Relaxed structures: F-43m InSb(110) on Pm-3m SrTiO3(110)

3 cells of InSb(110) on 4 of SrTiO3(110), with [1-1-2] along [001]; the film is strained by −2.4% and −2.4% in the plane and +1.9% along its normal. The learned potential PET-MAD placed the film on the substrate, for up to three pairs of terminations. DFT then relaxed up to 6 Å on each side of the interface, with the rest of the substrate held and the rest of the film rigid, and the same atoms of each slab alone.

The interface (30 In, 84 O, 30 Sb, 28 Sr and 28 Ti atoms), relaxed in r2SCAN+rVV10:
200
Lattice="7.804 0 0 0 11.0365 0 0 0 56" pbc="T T F"
O 1.954 4.438 6.973
O 5.856 4.438 6.973
O 1.954 9.956 6.973
O 5.856 9.956 6.973
O 0.002 2.602 7.878
O 3.904 2.602 7.878
O 0.002 8.12 7.878
O 3.904 8.12 7.878
Ti 1.952 3.034 8.001
Ti 5.854 3.034 8.001
Ti 1.952 8.552 8.001
Ti 5.854 8.552 8.001
Sr 0.002 0.075 8.055
Sr 3.904 0.075 8.055
Sr 0.002 5.593 8.055
Sr 3.904 5.593 8.055
O 1.952 1.203 9.291
O 5.854 1.203 9.291
O 1.952 6.721 9.291
O 5.854 6.721 9.291
O 1.951 3.964 9.552
O 5.853 3.964 9.552
O 1.951 9.482 9.552
O 5.853 9.482 9.552
Ti 1.953 0.065 10.779
Ti 5.855 0.065 10.779
Sr 0.001 2.793 10.825
Sr 3.903 2.793 10.825
O 0 5.502 10.787
O 3.902 5.502 10.787
Ti 1.953 5.583 10.779
Ti 5.855 5.583 10.779
Sr 0.001 8.312 10.825
Sr 3.903 8.312 10.825
O 0 11.02 10.787
O 3.902 11.02 10.787
O 1.951 1.38 12.171
O 5.853 1.38 12.171
O 1.951 4.139 12.171
O 5.853 4.139 12.171
O 1.951 6.898 12.171
O 5.853 6.898 12.171
O 1.951 9.657 12.171
O 5.853 9.657 12.171
Sr 0 0 13.551
Sr 3.902 0 13.551
O 0 2.759 13.551
Ti 1.951 2.759 13.551
O 3.902 2.759 13.551
Ti 5.853 2.759 13.551
Sr 0 5.518 13.551
Sr 3.902 5.518 13.551
O 0 8.277 13.551
Ti 1.951 8.277 13.551
O 3.902 8.277 13.551
Ti 5.853 8.277 13.551
O 1.951 1.38 14.93
O 5.853 1.38 14.93
O 1.951 4.139 14.93
O 5.853 4.139 14.93
O 1.951 6.898 14.93
O 5.853 6.898 14.93
O 1.951 9.657 14.93
O 5.853 9.657 14.93
O 0 0 16.31
Ti 1.951 0 16.31
O 3.902 0 16.31
Ti 5.853 0 16.31
Sr 0 2.759 16.31
Sr 3.902 2.759 16.31
O 0 5.518 16.31
Ti 1.951 5.518 16.31
O 3.902 5.518 16.31
Ti 5.853 5.518 16.31
Sr 0 8.277 16.31
Sr 3.902 8.277 16.31
O 1.951 1.38 17.69
O 5.853 1.38 17.69
O 1.951 4.139 17.69
O 5.853 4.139 17.69
O 1.951 6.898 17.69
O 5.853 6.898 17.69
O 1.951 9.657 17.69
O 5.853 9.657 17.69
Sr 0 0 19.069
Sr 3.902 0 19.069
O 0 2.759 19.069
Ti 1.951 2.759 19.069
O 3.902 2.759 19.069
Ti 5.853 2.759 19.069
Sr 0 5.518 19.069
Sr 3.902 5.518 19.069
O 0 8.277 19.069
Ti 1.951 8.277 19.069
O 3.902 8.277 19.069
Ti 5.853 8.277 19.069
O 1.96 4.204 20.388
O 5.824 1.364 20.483
O 5.859 4.106 20.509
O 5.862 6.907 20.5
O 1.946 6.952 20.52
O 1.936 9.691 20.509
O 5.862 9.657 20.472
O 1.979 1.443 20.592
Sr 3.909 2.749 21.803
Sr 7.787 2.756 21.799
O 0.012 5.485 21.826
Ti 1.942 5.52 21.757
O 3.907 5.522 21.817
Ti 5.851 5.512 21.817
Sr 0.006 8.273 21.772
Sr 3.885 8.278 21.799
Ti 5.841 11.021 21.773
Ti 1.95 0.043 21.884
O 7.797 0.056 21.903
O 3.903 10.963 21.942
O 1.96 3.974 23.031
O 5.976 9.595 23.213
O 5.79 1.332 23.266
O 5.824 4.169 23.341
O 5.935 6.825 23.287
O 1.861 9.583 23.304
O 1.966 6.75 23.354
O 1.969 1.23 23.503
Sr 3.855 5.474 24.359
Sr 7.784 5.49 24.416
Ti 5.811 2.609 24.535
Ti 1.924 2.939 24.543
O 3.995 8.104 24.51
Ti 5.858 8.333 24.485
Sr 7.748 0.034 24.626
O 3.869 2.817 24.636
O 7.774 2.778 24.553
Ti 1.911 8.31 24.561
O 0.053 8.014 24.749
Sr 3.897 0.004 24.832
O 1.845 4.535 25.601
O 5.997 9.605 25.885
O 5.841 1.493 25.995
O 2.284 9.267 26.107
Sb 1.691 1.603 27.43
Sb 4.57 5.861 27.515
In 2.164 4.366 27.703
In 3.382 8.431 27.728
In 6.743 1.34 27.902
Sb 5.954 9.666 27.927
Sb 0.378 5.578 29.757
In 7.633 8.335 29.86
In 2.68 1.073 29.986
In 5.453 5.007 30.028
Sb 5.246 2.211 30.065
Sb 2.419 9.357 30.15
In 6.566 1.152 32.304
Sb 1.404 2.043 32.304
In 1.363 4.831 32.304
Sb 4.005 5.721 32.304
In 3.965 8.51 32.304
Sb 6.606 9.4 32.304
In 2.664 1.152 34.657
Sb 5.306 2.043 34.657
In 5.265 4.831 34.657
Sb 0.103 5.721 34.657
In 0.063 8.51 34.657
Sb 2.704 9.4 34.657
In 6.566 1.152 37.01
Sb 1.404 2.043 37.01
In 1.363 4.831 37.01
Sb 4.005 5.721 37.01
In 3.965 8.51 37.01
Sb 6.606 9.4 37.01
In 2.664 1.152 39.363
Sb 5.306 2.043 39.363
In 5.265 4.831 39.363
Sb 0.103 5.721 39.363
In 0.063 8.51 39.363
Sb 2.704 9.4 39.363
In 6.566 1.152 41.716
Sb 1.404 2.043 41.715
In 1.363 4.831 41.716
Sb 4.005 5.721 41.715
In 3.965 8.51 41.716
Sb 6.606 9.4 41.715
In 2.664 1.152 44.069
Sb 5.306 2.043 44.068
In 5.265 4.831 44.069
Sb 0.103 5.721 44.068
In 0.063 8.51 44.069
Sb 2.704 9.4 44.068
Sb 1.363 2.062 46.379
Sb 3.965 5.741 46.379
Sb 6.566 9.42 46.379
In 6.51 1.182 46.488
In 1.308 4.861 46.488
In 3.909 8.54 46.488
In 3.057 0.859 48.223
In 5.658 4.538 48.223
In 0.455 8.216 48.223
Sb 5.497 1.893 49.058
Sb 0.294 5.572 49.058
Sb 2.896 9.251 49.058

The strained slab of F-43m InSb(110) alone (30 In and 30 Sb atoms), relaxed in r2SCAN+rVV10:
60
Lattice="7.804 0 0 0 11.0365 0 0 0 35.84" pbc="T T F"
Sb 1.58 1.903 7.036
Sb 4.181 5.582 7.035
Sb 6.783 9.26 7.035
In 6.936 0.874 7.877
In 1.733 4.553 7.877
In 4.335 8.232 7.877
In 2.576 1.196 9.602
In 5.178 4.875 9.602
In 7.779 8.554 9.602
Sb 5.24 2.074 9.734
Sb 0.037 5.752 9.734
Sb 2.639 9.431 9.734
In 6.551 1.157 12.038
Sb 1.388 2.048 12.037
In 1.348 4.836 12.038
Sb 3.99 5.727 12.037
In 3.949 8.515 12.038
Sb 6.591 9.406 12.037
In 2.649 1.157 14.391
Sb 5.29 2.048 14.39
In 5.25 4.836 14.391
Sb 0.088 5.727 14.39
In 0.048 8.515 14.391
Sb 2.689 9.406 14.39
In 6.551 1.157 16.744
Sb 1.388 2.048 16.743
In 1.348 4.836 16.744
Sb 3.99 5.727 16.743
In 3.949 8.515 16.744
Sb 6.591 9.406 16.743
In 2.649 1.157 19.096
Sb 5.29 2.048 19.096
In 5.25 4.836 19.096
Sb 0.088 5.727 19.096
In 0.048 8.515 19.096
Sb 2.689 9.406 19.096
In 6.551 1.157 21.449
Sb 1.388 2.048 21.449
In 1.348 4.836 21.449
Sb 3.99 5.727 21.449
In 3.949 8.515 21.449
Sb 6.591 9.406 21.449
In 2.649 1.157 23.802
Sb 5.29 2.048 23.802
In 5.25 4.836 23.802
Sb 0.088 5.727 23.802
In 0.048 8.515 23.802
Sb 2.689 9.406 23.802
Sb 1.348 2.067 26.112
Sb 3.949 5.746 26.112
Sb 6.551 9.425 26.112
In 6.495 1.187 26.221
In 1.292 4.866 26.221
In 3.893 8.545 26.221
In 3.041 0.864 27.956
In 5.643 4.543 27.956
In 0.44 8.222 27.956
Sb 5.482 1.899 28.791
Sb 0.279 5.577 28.791
Sb 2.88 9.256 28.791
